Relaxed structures from a DFT study of an O vacancy in amorphous In-Ga-Zn oxide (In:Ga:Zn = 5:1:6)

They can include metastable forms and reference structures, such as a clean host or a free molecule. Learned potentials proposed many of the starting structures, and made any amorphous part.

A periodic cell (Ga6In30O89Zn36, charge +2), relaxed in r2SCAN:
161
Lattice="12.7451 0 0 0 12.7451 0 0 0 12.7451" pbc="T T T"
O 6.24 1.694 0
O 6.884 4.548 0.192
Ga 2.999 5.213 0.152
O 10.493 6.29 0.266
O 1.21 11.457 0.258
O 8.992 12.569 0.292
O 3.795 3.564 0.47
O 4.186 6.59 0.476
O 9.36 8.988 0.712
O 1.383 1.712 0.842
Zn 8.7 4.036 0.811
Zn 11.35 9.263 0.872
O 1.396 5.704 0.978
Zn 12.578 2.876 1.114
Zn 3.037 11.539 1.079
Zn 12.559 12.525 1.203
O 11.026 11.138 1.346
O 5.255 11.417 1.298
Zn 8.992 10.928 1.388
In 5.826 3.192 1.463
O 2.717 9.485 1.458
In 9.145 7.065 1.723
O 7.059 7.285 1.758
In 9.455 1.319 1.909
Zn 3.42 7.637 1.885
In 5.943 9.386 1.857
O 11.574 1.301 2.057
O 7.771 2.599 2.148
In 2.705 2.422 2.217
O 9.166 5.027 2.394
O 12.247 8.86 2.609
O 4.668 2.007 2.72
O 7.672 10.155 2.702
O 12.387 3.909 2.831
In 5.088 0.012 2.908
O 3.097 12.294 2.9
O 2.988 4.356 3.01
In 1.407 9.514 3.13
O 0.475 11.528 3.105
In 1.206 5.459 3.175
O 4.88 8.196 3.211
O 5.952 4.684 3.332
O 9.198 12.397 3.278
O 2.158 7.377 3.354
Zn 6.228 6.683 3.514
In 11.137 11.406 3.485
Zn 10.759 4.923 3.559
O 9.737 7.521 3.68
O 1.469 1.753 3.923
In 7.975 3.787 3.853
In 11.957 2.133 4.048
O 9.776 2.413 3.977
Ga 1.676 12.619 3.984
O 12.128 6.27 4.067
Ga 11.454 8.112 4.067
Zn 7.622 11.556 4.085
Zn 8.493 9.022 4.162
Ga 4.321 4.465 4.307
O 6.487 0.303 4.35
O 10.379 9.849 4.641
O 11.319 0.21 4.916
O 7.352 7.475 4.938
Zn 9.399 0.829 5.005
In 3.544 7.995 4.968
O 2.304 9.734 4.97
O 9.381 4.866 5.13
O 4.347 6.028 5.342
O 1.663 4.902 5.432
O 3.978 3.031 5.487
Zn 9.023 6.673 5.566
O 7.632 10.242 5.584
O 7.056 3.099 5.706
In 5.529 1.509 5.796
In 1.829 2.825 5.842
O 12.281 8.327 5.779
O 1.357 12.372 5.751
O 12.512 2.624 6.04
In 0.225 6.318 6.034
O 4.271 12.545 5.978
Zn 6.709 8.432 6.45
O 4.795 8.931 6.484
Zn 12.316 12.495 6.451
Zn 8.77 3.779 6.583
O 1.994 7.425 6.592
O 8.674 0.308 6.71
In 10.677 9.491 6.703
Zn 4.813 10.831 6.7
In 1.295 9.461 6.841
Ga 2.713 12.505 6.95
Ga 8.006 11.335 7.011
In 3.079 5.663 7.08
O 9.76 7.63 7.086
Zn 6.133 3.928 7.319
O 12.335 10.645 7.289
O 11.884 5.365 7.48
O 2.276 1.456 7.6
Zn 11.744 3.42 7.598
O 2.829 10.815 7.711
O 5.426 2.007 7.83
O 6.373 11.413 7.822
O 9.822 2.871 7.895
O 7.672 4.906 7.944
O 9.464 10.711 7.96
O 4.576 4.639 8.12
O 11.92 0.4 8.227
In 9.897 0.808 8.341
O 1.941 4.197 8.274
O 6.687 8.152 8.39
Zn 4.723 8.444 8.445
In 10.808 6.593 8.64
In 3.538 2.804 8.698
O 3.486 7.041 8.893
Zn 0.781 1.31 8.994
O 0.842 9.006 9.115
Zn 12.402 11.411 9.152
Zn 8.767 3.821 9.29
In 7.432 6.506 9.373
Zn 6.077 1.468 9.521
O 12.203 2.867 9.466
Zn 9.627 9.906 9.72
Zn 2.478 10.457 9.656
O 4.572 9.894 9.839
In 6.408 10.825 9.784
O 1.371 12.113 9.841
Zn 4.224 5.487 9.873
O 9.443 5.55 9.853
In 1.798 7.358 10.047
O 10.497 8.13 10.003
O 7.571 2.678 10.217
In 0.962 4.148 10.234
O 9.753 0.821 10.396
O 4.763 2.769 10.41
O 0.061 6.174 10.36
O 2.016 2.199 10.46
O 5.92 5.679 10.649
Zn 12.172 9.016 10.563
O 11.227 10.764 10.561
O 6.401 12.71 10.69
O 8.118 10.367 10.759
O 2.622 5.36 11.05
Zn 6.271 3.774 11.206
O 2.518 8.982 11.237
In 11.141 2.373 11.255
Zn 9.749 6.825 11.365
O 7.876 7.261 11.401
Zn 4.338 9.058 11.614
In 1.451 0.397 11.714
In 8.043 1.198 11.712
Zn 3.63 2.176 11.843
Zn 10.57 12.132 11.782
O 12.085 0.655 11.996
O 12.403 3.893 12.144
Zn 7.943 9.065 12.093
O 3.51 0.245 12.349
O 12.589 8.374 12.38
Zn 5.414 12.707 12.437
In 12.482 6.083 12.514
In 6.238 6.569 12.642
O 5.919 8.882 12.56
O 9.553 2.576 12.664
Zn 1.382 9.532 12.729

A periodic cell (Ga6In30O89Zn36, charge +2), relaxed in HSE06:
161
Lattice="12.7451 0 0 0 12.7451 0 0 0 12.7451" pbc="T T T"
O 6.866 4.542 0.219
Ga 3.007 5.216 0.169
O 10.513 6.326 0.246
O 1.205 11.468 0.264
O 9.013 12.577 0.277
O 3.805 3.572 0.492
O 4.192 6.588 0.497
O 9.354 8.985 0.698
O 1.408 1.742 0.834
Zn 8.683 4.02 0.818
Zn 11.346 9.247 0.891
O 1.399 5.702 0.995
Zn 12.593 2.878 1.125
Zn 3.024 11.548 1.093
Zn 12.525 12.503 1.193
O 5.252 11.424 1.313
Zn 9.005 10.924 1.364
O 11.02 11.12 1.395
In 5.829 3.176 1.476
O 2.693 9.488 1.474
In 9.15 7.059 1.699
O 7.074 7.281 1.746
In 9.468 1.317 1.909
Zn 3.416 7.651 1.894
In 5.947 9.396 1.858
O 11.577 1.297 2.064
In 2.705 2.437 2.225
O 7.779 2.59 2.158
O 9.171 5.031 2.38
O 12.283 8.807 2.596
O 4.656 1.983 2.688
O 7.669 10.178 2.68
O 12.402 3.904 2.847
In 5.062 0.001 2.92
O 3.091 12.268 2.926
O 2.972 4.349 3.042
In 1.405 9.506 3.145
O 0.466 11.507 3.133
In 1.207 5.464 3.186
O 4.883 8.21 3.2
O 5.95 4.678 3.349
O 9.202 12.427 3.296
O 2.168 7.365 3.373
Zn 10.759 4.904 3.549
Zn 6.23 6.687 3.486
In 11.132 11.431 3.5
O 9.746 7.536 3.643
In 7.976 3.778 3.85
O 1.469 1.747 3.918
O 9.796 2.427 3.972
Ga 1.663 12.615 3.983
In 11.966 2.135 4.051
O 12.129 6.253 4.082
Ga 11.465 8.099 4.051
Zn 8.498 9.046 4.138
Zn 7.618 11.577 4.07
Ga 4.317 4.473 4.321
O 6.447 0.294 4.354
O 10.4 9.849 4.613
O 11.336 0.223 4.921
O 7.346 7.502 4.898
Zn 9.421 0.845 5.012
In 3.549 7.989 4.973
O 2.299 9.707 4.978
O 9.356 4.861 5.116
O 4.325 6.027 5.36
O 3.976 3.018 5.474
O 1.663 4.898 5.47
Zn 9.014 6.682 5.476
O 7.65 10.268 5.566
O 7.049 3.082 5.694
In 5.519 1.507 5.805
In 1.833 2.818 5.823
O 12.284 8.321 5.762
O 1.377 12.393 5.754
O 12.525 2.642 6.036
In 0.23 6.326 6.037
O 4.284 12.549 6.017
Zn 6.713 8.42 6.438
O 4.801 8.933 6.48
Zn 12.337 12.489 6.451
Zn 8.74 3.795 6.582
O 1.988 7.422 6.608
O 8.724 0.302 6.731
In 10.696 9.495 6.662
Zn 4.828 10.832 6.719
In 1.308 9.454 6.849
O 9.741 7.65 6.997
Ga 8.038 11.331 7.004
Ga 2.719 12.512 6.961
In 3.058 5.663 7.098
Zn 6.107 3.917 7.313
O 12.352 10.632 7.27
O 11.889 5.409 7.498
O 2.279 1.467 7.602
Zn 11.768 3.457 7.604
O 2.826 10.822 7.715
O 5.413 2.006 7.833
O 6.412 11.396 7.823
O 9.832 2.903 7.883
O 9.478 10.654 7.924
O 7.641 4.884 7.953
O 4.552 4.633 8.114
O 11.926 0.399 8.223
In 9.931 0.863 8.336
O 1.942 4.212 8.324
O 6.682 8.075 8.365
Zn 4.739 8.428 8.441
In 10.685 6.605 8.543
In 3.524 2.809 8.702
O 3.483 7.041 8.91
Zn 0.781 1.32 9.006
O 0.863 9.016 9.125
Zn 12.41 11.403 9.138
Zn 8.746 3.81 9.28
In 7.387 6.466 9.397
Zn 6.067 1.488 9.538
O 12.199 2.881 9.484
Zn 9.621 9.891 9.696
Zn 2.464 10.454 9.654
O 9.411 5.557 9.817
O 4.605 9.894 9.829
In 6.411 10.86 9.786
Zn 4.208 5.47 9.877
O 10.5 8.106 9.95
O 1.364 12.12 9.853
In 1.811 7.37 10.062
O 7.563 2.683 10.238
In 0.962 4.158 10.263
O 9.76 0.859 10.381
O 4.731 2.76 10.413
O 0.126 6.183 10.429
O 1.989 2.197 10.481
Zn 12.157 8.989 10.547
O 11.218 10.752 10.532
O 5.9 5.658 10.675
O 8.101 10.326 10.73
O 6.409 12.72 10.701
O 2.64 5.334 11.078
Zn 6.244 3.747 11.241
O 2.535 8.99 11.239
In 11.16 2.38 11.277
Zn 9.758 6.814 11.332
O 7.87 7.221 11.41
Zn 4.36 9.067 11.594
In 1.449 0.391 11.723
In 8.057 1.208 11.715
Zn 10.565 12.151 11.717
Zn 3.58 2.199 11.854
O 12.085 0.652 11.996
Zn 7.93 9.033 12.077
O 12.395 3.9 12.159
O 3.503 0.25 12.351
O 12.588 8.395 12.373
Zn 5.405 12.74 12.447
In 12.499 6.098 12.534
O 5.918 8.875 12.579
O 6.263 1.714 12.738
O 9.562 2.573 12.667
In 6.232 6.555 12.658
Zn 1.389 9.536 12.727

A periodic cell (Ga6In30O89Zn36, charge +2), relaxed in r2SCAN:
161
Lattice="12.7451 0 0 0 12.7451 0 0 0 12.7451" pbc="T T T"
O 5.938 8.636 0.042
O 6.68 4.511 0.214
O 8.982 12.55 0.188
Ga 2.975 5.089 0.282
O 10.729 6.284 0.313
O 1.215 11.534 0.262
O 4.817 11.022 0.455
O 3.728 3.416 0.59
O 4.198 6.371 0.711
O 9.445 9.05 0.708
Zn 8.552 4.04 0.81
Zn 11.407 9.334 0.767
O 1.222 1.684 0.855
Zn 3.028 11.705 1.035
Zn 12.479 2.925 1.121
O 1.412 5.691 1.078
Zn 12.497 12.611 1.128
Zn 8.973 10.922 1.323
O 11.053 11.192 1.288
In 5.755 3.05 1.45
In 9.289 7.063 1.544
O 2.681 9.458 1.525
In 9.391 1.275 1.835
Zn 3.307 7.589 1.861
In 5.533 9.683 1.976
O 11.485 1.319 2.06
O 7.703 2.566 2.113
In 2.625 2.279 2.202
O 8.997 5.092 2.344
O 12.212 8.816 2.533
O 7.58 9.99 2.487
O 2.993 12.744 2.755
O 12.228 3.921 2.852
O 4.609 2.26 3.037
O 2.778 4.232 3.074
O 4.863 8.021 3.129
In 1.327 9.503 3.119
O 0.43 11.488 3.106
O 9.072 12.275 3.13
In 1.067 5.423 3.239
O 5.952 4.629 3.41
O 2.013 7.359 3.362
In 11.065 11.396 3.414
Zn 10.615 4.962 3.502
O 9.678 7.511 3.557
O 5.233 11.034 3.608
In 4.832 0.349 3.769
Zn 7.292 11.432 3.85
O 1.305 1.801 3.941
O 9.642 2.339 3.941
In 7.891 3.667 3.892
Zn 5.941 6.547 3.93
Ga 1.531 12.684 3.91
Ga 11.413 8.099 3.999
Zn 8.468 9.034 4
In 11.791 2.14 4.075
O 12.005 6.252 4.145
Ga 4.247 4.239 4.183
O 6.813 0.467 4.543
O 10.373 9.796 4.573
Zn 9.163 0.693 4.837
O 11.198 0.166 4.889
O 7.29 7.504 4.899
In 3.413 7.863 4.875
O 2.417 9.803 4.901
O 9.256 4.838 5.085
O 4.333 5.962 5.157
Zn 4.285 10.595 5.296
Zn 8.973 6.689 5.41
O 7.662 10.235 5.482
O 1.566 4.95 5.56
O 12.412 8.404 5.644
O 3.853 3.274 5.748
O 1.381 12.347 5.688
In 1.732 2.851 5.799
O 4.304 12.561 5.837
O 7.12 2.96 5.894
O 12.426 2.613 6.062
In 0.136 6.38 6.13
Zn 6.593 8.687 6.254
O 4.657 8.966 6.274
Zn 12.302 12.469 6.38
In 6.335 0.731 6.525
O 2.025 7.434 6.586
In 10.761 9.435 6.632
O 8.643 0.272 6.694
Zn 8.669 3.892 6.668
Zn 5.558 3.588 6.773
O 9.856 7.588 6.868
In 1.327 9.463 6.86
Ga 8.162 11.186 6.948
Ga 2.755 12.461 6.892
In 3.198 5.684 7.018
O 12.355 10.635 7.239
O 2.183 1.399 7.536
Zn 11.683 3.484 7.601
O 11.844 5.415 7.593
O 2.755 10.823 7.723
O 6.58 11.688 7.74
O 5.275 1.856 7.904
O 9.774 2.912 7.894
O 5.112 5.051 7.906
O 9.503 10.523 7.957
O 8.318 5.343 8.097
O 11.846 0.323 8.17
O 6.53 8.365 8.193
In 9.886 0.877 8.296
Zn 4.535 8.788 8.29
O 2.4 4.37 8.496
In 10.269 6.344 8.533
In 6.599 6.379 8.598
In 3.409 2.567 8.751
O 3.627 7.095 8.879
Zn 0.661 1.241 8.966
O 0.856 9.037 9.127
Zn 12.343 11.313 9.134
O 12.31 2.883 9.401
Zn 8.821 3.845 9.412
Zn 6.023 1.596 9.644
In 6.452 10.887 9.64
Zn 2.454 10.556 9.7
Zn 4.12 5.3 9.825
Zn 9.55 9.701 9.755
O 4.585 10.078 9.836
O 1.265 12.158 9.835
O 10.32 7.863 10.012
In 1.988 7.497 10.085
O 7.518 2.75 10.208
O 10.117 4.943 10.245
O 9.714 0.915 10.341
O 4.724 3.042 10.339
In 1.003 4.213 10.268
O 2.033 2.222 10.41
O 0.34 6.271 10.429
Zn 12.069 8.773 10.447
O 5.936 5.82 10.533
O 11.14 10.642 10.516
O 6.446 12.743 10.613
O 7.936 10.003 10.7
Zn 6.319 3.929 11.148
In 11.078 2.599 11.187
O 2.723 5.256 11.193
O 2.657 9.133 11.262
Zn 9.72 6.427 11.404
Zn 10.581 12.178 11.631
In 1.377 0.483 11.692
In 8.026 1.217 11.688
Zn 3.641 2.281 11.774
Zn 4.491 9.564 11.786
O 12.005 0.767 11.895
O 12.483 3.921 12.131
O 3.437 0.426 12.233
Zn 7.89 8.91 12.234
O 12.66 8.447 12.306
Zn 5.32 12.674 12.3
In 12.644 6.171 12.496
O 8.112 6.916 12.462
O 9.479 2.623 12.648
In 6.048 6.524 12.553
O 6.168 1.622 12.696
Zn 1.432 9.621 12.693

A periodic cell (Ga6In30O89Zn36, charge +2), relaxed in HSE06:
161
Lattice="12.7451 0 0 0 12.7451 0 0 0 12.7451" pbc="T T T"
O 6.219 1.573 0.003
O 5.923 8.613 0.041
O 6.654 4.489 0.215
O 9.013 12.564 0.18
Ga 2.986 5.056 0.32
O 10.76 6.343 0.29
O 1.208 11.55 0.279
O 4.811 11.006 0.456
O 3.755 3.391 0.637
O 4.189 6.368 0.697
O 9.428 9.039 0.702
O 1.257 1.724 0.844
Zn 8.53 4.036 0.809
Zn 11.395 9.304 0.798
Zn 3.03 11.72 1.04
Zn 12.499 2.93 1.13
O 1.413 5.675 1.087
Zn 12.454 12.594 1.113
Zn 8.989 10.929 1.317
O 11.047 11.164 1.343
In 5.768 3.01 1.455
In 9.301 7.053 1.53
O 2.654 9.442 1.513
In 9.402 1.281 1.839
Zn 3.314 7.589 1.866
In 5.546 9.689 1.972
O 11.49 1.317 2.065
O 7.718 2.576 2.131
In 2.635 2.272 2.226
O 9.017 5.099 2.323
O 12.243 8.766 2.527
O 7.579 10.013 2.478
O 2.992 -0.001 2.771
O 12.239 3.917 2.865
O 4.619 2.238 3.038
O 2.768 4.225 3.093
O 4.859 8.041 3.124
In 1.329 9.492 3.112
O 0.425 11.462 3.139
O 9.075 12.301 3.14
In 1.066 5.425 3.238
O 5.951 4.634 3.437
O 2.025 7.345 3.373
In 11.061 11.413 3.439
Zn 10.616 4.951 3.503
O 9.689 7.518 3.534
O 5.233 11.047 3.591
In 4.829 0.347 3.787
O 1.304 1.796 3.944
O 9.657 2.357 3.941
In 7.887 3.671 3.899
Zn 5.93 6.56 3.934
Zn 7.293 11.443 3.851
Ga 1.522 12.679 3.906
Ga 11.421 8.086 3.991
Zn 8.472 9.041 3.984
In 11.798 2.145 4.077
Ga 4.243 4.257 4.188
O 12.014 6.24 4.153
O 6.799 0.463 4.57
O 10.386 9.793 4.561
Zn 9.17 0.717 4.841
O 11.207 0.184 4.889
O 7.296 7.519 4.875
In 3.402 7.861 4.886
O 2.406 9.79 4.894
O 9.238 4.842 5.072
O 4.318 5.972 5.164
Zn 4.28 10.588 5.272
Zn 8.974 6.696 5.386
O 7.667 10.247 5.481
O 1.57 4.95 5.597
O 12.412 8.39 5.636
O 3.843 3.275 5.734
O 1.393 12.368 5.686
In 1.735 2.85 5.791
O 4.308 12.549 5.841
O 7.118 2.969 5.891
O 12.438 2.633 6.058
In 0.137 6.382 6.13
Zn 6.596 8.685 6.242
O 4.656 8.969 6.26
Zn 12.314 12.478 6.376
In 6.335 0.721 6.537
O 2.021 7.44 6.601
In 10.765 9.419 6.611
O 8.669 0.279 6.709
Zn 8.661 3.901 6.664
Zn 5.54 3.574 6.767
In 1.317 9.474 6.839
O 9.866 7.579 6.85
Ga 8.18 11.199 6.937
Ga 2.76 12.473 6.887
In 3.179 5.673 7.019
O 12.347 10.636 7.192
O 2.206 1.409 7.54
Zn 11.7 3.51 7.611
O 11.839 5.443 7.592
O 2.729 10.835 7.716
O 6.614 11.702 7.755
O 5.282 1.846 7.903
O 9.784 2.929 7.885
O 5.083 5.046 7.899
O 9.502 10.483 7.921
O 8.3 5.34 8.094
O 11.855 0.323 8.168
O 6.517 8.297 8.166
In 9.917 0.912 8.287
Zn 4.561 8.773 8.288
O 2.424 4.374 8.526
In 10.248 6.347 8.517
In 6.576 6.334 8.6
In 3.415 2.569 8.771
O 3.59 7.112 8.899
Zn 0.668 1.243 8.975
O 0.768 9.062 9.091
Zn 12.367 11.287 9.104
O 12.313 2.894 9.419
Zn 8.824 3.844 9.411
Zn 6.043 1.588 9.645
In 6.462 10.914 9.649
Zn 9.527 9.696 9.724
Zn 2.503 10.623 9.694
Zn 4.058 5.346 9.84
O 4.612 10.089 9.822
O 1.261 12.161 9.853
In 1.931 7.592 10.013
O 10.307 7.863 9.988
O 7.52 2.76 10.229
O 10.1 4.974 10.223
O 9.72 0.953 10.325
In 1.017 4.194 10.301
O 2.019 2.193 10.405
O 4.727 2.951 10.359
O 5.899 5.808 10.533
O 0.429 6.264 10.468
Zn 12.016 8.805 10.468
O 11.113 10.662 10.476
O 6.468 12.742 10.627
O 7.913 9.966 10.677
Zn 6.274 3.916 11.145
In 11.094 2.593 11.205
O 2.75 5.075 11.243
O 2.641 9.184 11.213
Zn 9.727 6.446 11.396
Zn 10.572 12.204 11.573
In 1.377 0.478 11.708
In 8.04 1.23 11.699
Zn 3.586 2.298 11.797
Zn 4.487 9.561 11.778
O 12.01 0.764 11.902
O 12.467 3.928 12.134
O 3.436 0.419 12.234
Zn 7.874 8.886 12.226
O 12.659 8.468 12.296
Zn 5.317 12.675 12.303
In 12.67 6.183 12.502
O 8.101 6.89 12.473
In 6.041 6.503 12.552
O 9.488 2.625 12.653
Zn 1.432 9.638 12.676

A periodic cell (Ga6In30O89Zn36, charge +2), relaxed in r2SCAN:
161
Lattice="12.7451 0 0 0 12.7451 0 0 0 12.7451" pbc="T T T"
In 6.113 6.592 0.023
O 6.265 1.507 0.068
O 6.69 4.494 0.223
O 9.193 12.487 0.195
Ga 2.967 5.08 0.272
O 1.137 11.656 0.296
O 10.778 6.685 0.371
O 4.781 11.006 0.495
O 3.746 3.427 0.612
O 4.058 6.49 0.596
Zn 11.245 8.702 0.657
O 9.423 9.238 0.661
Zn 8.522 3.971 0.797
O 1.179 1.863 0.887
O 1.272 5.39 1.045
Zn 12.694 0.256 1.105
Zn 0.085 3.453 1.052
Zn 3.003 11.614 1.097
Zn 8.803 10.951 1.325
In 5.763 3.034 1.46
In 8.94 7.04 1.544
O 2.515 9.521 1.49
Zn 3.246 7.69 1.821
In 9.402 1.283 1.866
O 6.908 7.233 1.893
In 5.647 9.517 1.898
O 7.704 2.557 2.144
In 2.659 2.272 2.26
O 9.083 5.015 2.285
O 11.407 0.775 2.361
O 12.093 8.94 2.405
O 7.566 10.028 2.518
O 2.929 12.718 2.759
O 12.215 3.856 2.856
O 4.635 2.153 2.981
O 9.052 12.218 3.047
O 2.82 4.242 3.094
In 1.225 9.489 3.132
O 4.684 8.108 3.157
O 0.343 11.456 3.183
In 1.085 5.407 3.3
O 1.938 7.37 3.3
O 5.916 4.624 3.406
Zn 10.629 5.004 3.451
Zn 6.095 6.662 3.543
O 9.644 7.509 3.508
O 5.233 10.993 3.563
In 11.032 11.601 3.552
In 4.855 0.278 3.7
O 9.65 2.334 3.897
In 7.885 3.733 3.873
Ga 11.35 8.141 3.88
Zn 7.256 11.394 3.894
Ga 1.498 12.667 3.927
O 1.288 1.796 3.964
Zn 8.421 9 3.986
In 11.783 2.126 4.125
O 11.989 6.29 4.056
Ga 4.252 4.378 4.253
O 10.335 9.853 4.488
O 6.862 0.45 4.566
In 3.381 7.858 4.85
Zn 9.003 0.788 4.867
O 7.261 7.491 4.905
O 2.391 9.812 4.865
O 11.039 0.248 5.107
O 9.274 4.845 5.075
Zn 4.282 10.571 5.237
O 4.275 6.001 5.253
Zn 8.954 6.701 5.372
O 1.483 4.986 5.483
O 12.409 8.468 5.486
O 7.646 10.213 5.496
O 3.863 3.3 5.75
O 1.363 12.359 5.707
In 1.748 2.906 5.829
O 4.309 12.571 5.787
O 7.114 3.011 5.874
O 12.45 2.602 6.096
In 0.075 6.447 6.073
Zn 6.546 8.638 6.241
O 4.619 8.977 6.273
Zn 12.313 12.52 6.43
In 6.276 0.729 6.53
In 10.746 9.467 6.533
O 1.962 7.461 6.581
O 8.56 0.31 6.75
Zn 8.649 3.932 6.671
Zn 5.564 3.642 6.783
O 9.927 7.583 6.797
In 1.325 9.514 6.792
Ga 8.12 11.198 6.947
Ga 2.779 12.496 6.865
In 3.171 5.748 7.072
O 12.339 10.647 7.175
O 2.237 1.422 7.538
Zn 11.671 3.517 7.586
O 11.851 5.441 7.565
O 2.76 10.852 7.674
O 6.519 11.667 7.72
O 5.311 1.895 7.928
O 9.764 2.943 7.893
O 9.515 10.547 7.889
O 5.071 5.041 8.005
O 8.314 5.364 8.128
O 11.85 0.33 8.226
O 6.513 8.355 8.195
In 9.893 0.902 8.263
O 2.271 4.314 8.338
Zn 4.539 8.828 8.265
In 10.267 6.365 8.495
In 3.454 2.647 8.746
In 6.591 6.388 8.672
Zn 0.688 1.287 8.908
O 3.592 7.132 8.895
O 0.82 9.113 9.05
Zn 12.403 11.284 9.073
O 12.297 2.889 9.38
Zn 8.84 3.867 9.439
Zn 2.524 10.638 9.642
In 6.442 10.923 9.64
Zn 6.06 1.633 9.677
Zn 9.57 9.733 9.672
O 4.566 10.13 9.787
O 1.296 12.182 9.781
Zn 4.143 5.441 9.941
O 10.348 7.902 9.941
In 1.95 7.635 10.046
In 0.991 4.254 10.149
O 10.17 4.965 10.245
O 9.727 0.937 10.331
O 7.557 2.777 10.288
O 0.379 6.315 10.346
O 2.037 2.249 10.382
O 4.755 3.03 10.373
Zn 12.062 8.809 10.355
O 11.174 10.664 10.456
O 6.447 0.019 10.639
O 5.926 5.886 10.618
O 8.006 10.136 10.643
Zn 6.333 4.015 11.135
In 11.084 2.604 11.18
O 2.695 5.154 11.174
O 2.597 9.274 11.225
Zn 9.785 6.467 11.374
Zn 10.642 12.219 11.482
In 1.426 0.486 11.601
In 8.057 1.162 11.721
Zn 4.446 9.61 11.743
Zn 3.62 2.326 11.776
O 12.049 0.802 11.903
O 12.414 4.037 12.006
Zn 7.905 8.928 12.088
O 8.168 6.982 12.202
O 12.735 8.432 12.18
O 3.42 0.475 12.278
In 12.64 6.195 12.394
Zn 5.294 12.662 12.354
O 5.936 8.733 12.574
O 9.532 2.554 12.708
Zn 1.331 9.741 12.656

A periodic cell (Ga6In30O89Zn36, charge +2), relaxed in HSE06:
161
Lattice="12.7451 0 0 0 12.7451 0 0 0 12.7451" pbc="T T T"
In 6.11 6.574 0.035
O 6.31 1.47 0.1
O 6.67 4.472 0.227
O 9.2 12.497 0.192
Ga 2.973 5.05 0.307
O 1.145 11.664 0.301
O 10.788 6.691 0.355
O 4.775 11.005 0.487
O 4.051 6.475 0.589
O 3.761 3.401 0.653
Zn 11.244 8.693 0.677
O 9.417 9.236 0.656
Zn 8.511 3.964 0.799
O 1.198 1.886 0.907
Zn 12.708 0.296 1.1
Zn 0.101 3.471 1.064
O 1.272 5.392 1.054
Zn 3.006 11.632 1.099
Zn 8.806 10.954 1.321
In 5.774 2.991 1.454
In 8.943 7.028 1.534
O 2.511 9.508 1.482
Zn 3.25 7.676 1.828
In 9.407 1.283 1.874
O 6.923 7.205 1.883
In 5.631 9.538 1.897
O 7.712 2.563 2.159
In 2.668 2.272 2.286
O 9.098 5.019 2.267
O 11.408 0.778 2.365
O 12.12 8.914 2.41
O 7.547 10.038 2.505
O 2.93 12.722 2.775
O 12.225 3.859 2.875
O 4.646 2.133 2.977
O 9.063 12.218 3.042
O 2.812 4.243 3.107
In 1.236 9.485 3.119
O 4.686 8.121 3.15
O 0.337 11.444 3.197
In 1.085 5.41 3.318
O 1.946 7.361 3.312
O 5.915 4.633 3.442
Zn 10.63 4.999 3.449
Zn 6.107 6.67 3.535
O 9.657 7.521 3.485
O 5.228 11.012 3.559
In 11.036 11.619 3.565
In 4.851 0.283 3.727
O 9.655 2.336 3.893
In 7.878 3.736 3.877
Ga 11.361 8.136 3.879
Zn 7.251 11.394 3.896
Ga 1.488 12.668 3.922
O 1.284 1.795 3.969
Zn 8.424 9.007 3.965
In 11.78 2.132 4.129
O 11.996 6.287 4.067
Ga 4.244 4.397 4.26
O 10.353 9.86 4.476
O 6.859 0.442 4.593
Zn 9.003 0.8 4.875
O 7.274 7.51 4.884
In 3.381 7.858 4.853
O 2.38 9.797 4.858
O 11.045 0.264 5.103
O 9.258 4.846 5.059
Zn 4.271 10.568 5.228
O 4.244 6.007 5.271
Zn 8.96 6.707 5.349
O 1.478 4.987 5.502
O 12.401 8.454 5.492
O 7.655 10.226 5.496
O 3.846 3.3 5.735
O 1.369 12.374 5.7
In 1.744 2.906 5.819
O 4.313 12.564 5.798
O 7.114 3.019 5.87
O 12.454 2.625 6.092
In 0.077 6.45 6.077
Zn 6.554 8.636 6.232
O 4.621 8.977 6.261
Zn 12.316 12.525 6.425
In 6.279 0.712 6.544
In 10.746 9.458 6.515
O 1.956 7.467 6.594
Zn 8.642 3.94 6.667
O 8.583 0.317 6.771
Zn 5.545 3.623 6.77
O 9.919 7.587 6.785
In 1.312 9.518 6.773
Ga 8.141 11.208 6.94
Ga 2.775 12.504 6.859
In 3.15 5.741 7.079
O 12.332 10.649 7.136
O 2.25 1.431 7.535
Zn 11.682 3.546 7.596
O 11.838 5.473 7.562
O 2.741 10.855 7.657
O 6.549 11.672 7.731
O 5.313 1.881 7.921
O 9.772 2.958 7.888
O 9.518 10.517 7.864
O 5.044 5.027 7.999
O 8.297 5.362 8.122
O 11.854 0.334 8.221
O 6.499 8.285 8.17
In 9.916 0.936 8.266
Zn 4.563 8.806 8.26
O 2.289 4.317 8.372
In 10.241 6.378 8.478
In 6.565 6.34 8.671
In 3.458 2.645 8.755
Zn 0.691 1.294 8.908
O 3.561 7.135 8.91
O 0.746 9.122 9.02
Zn 12.412 11.269 9.046
O 12.296 2.902 9.399
Zn 8.848 3.876 9.439
Zn 2.571 10.684 9.625
In 6.447 10.951 9.646
Zn 6.08 1.636 9.672
Zn 9.552 9.74 9.658
O 4.59 10.134 9.775
O 1.297 12.175 9.774
O 10.338 7.909 9.92
Zn 4.095 5.475 9.962
In 1.909 7.707 9.989
In 1.007 4.232 10.179
O 10.158 5.01 10.216
O 9.741 0.969 10.328
O 7.564 2.789 10.303
O 2.021 2.213 10.367
O 4.755 2.962 10.379
O 0.476 6.297 10.397
Zn 12.021 8.839 10.378
O 11.156 10.686 10.432
O 6.47 0.024 10.643
O 5.899 5.872 10.617
O 7.972 10.091 10.623
Zn 6.295 4 11.137
In 11.109 2.589 11.203
O 2.736 4.977 11.218
O 2.587 9.308 11.184
Zn 9.784 6.497 11.36
Zn 10.644 12.233 11.476
In 1.438 0.453 11.589
In 8.074 1.176 11.725
Zn 4.443 9.606 11.737
Zn 3.563 2.357 11.782
O 12.073 0.799 11.901
O 12.402 4.045 12.015
Zn 7.881 8.911 12.097
O 8.158 6.965 12.208
O 12.728 8.443 12.177
O 3.418 0.481 12.264
Zn 5.289 12.675 12.345
In 12.651 6.203 12.402
O 5.911 8.714 12.597
Zn 1.34 9.744 12.646
O 9.546 2.549 12.717
